Relaxed surfaces of SrCoSi (P4/nmm)

Miller indices refer to the conventional cell with roughly a = 4.0 Å, c = 8.6 Å. A slab's termination, or an adsorbate's site, needn't be the most stable one. Unless it was free, the lattice is the bulk crystal's, which may come from another functional.

A (001) slab (2 Co, 2 Si and 2 Sr atoms), relaxed in RPBE:
6
Lattice="3.8805 0 0 0 3.8805 0 0 0 20.9115" pbc="T T F"
Sr 0.97 0.97 7.728
Si 2.91 2.91 9.272
Co 2.91 0.97 10.456
Co 0.97 2.91 10.456
Si 0.97 0.97 11.64
Sr 2.91 2.91 13.184

A (001) slab with N added as an adsorbate (4 Co, 1 N, 4 Si and 4 Sr atoms), relaxed in RPBE with the first 8 atoms held:
13
Lattice="3.8805 3.8805 0 -3.8805 3.8805 0 0 0 20.9115" pbc="T T F"
Sr 0.97 0.97 6.478
Sr 0.97 4.851 6.478
Si -0.97 2.91 8.022
Si 2.91 2.91 8.022
Co -0.97 0.97 9.206
Co -2.91 2.91 9.206
Co 0.97 2.91 9.206
Co -0.97 4.851 9.206
Si 0.97 4.851 10.384
Si 0.97 0.97 10.459
Sr -0.97 2.91 12.011
Sr 2.91 2.91 12.011
N 0.97 0.97 12.2
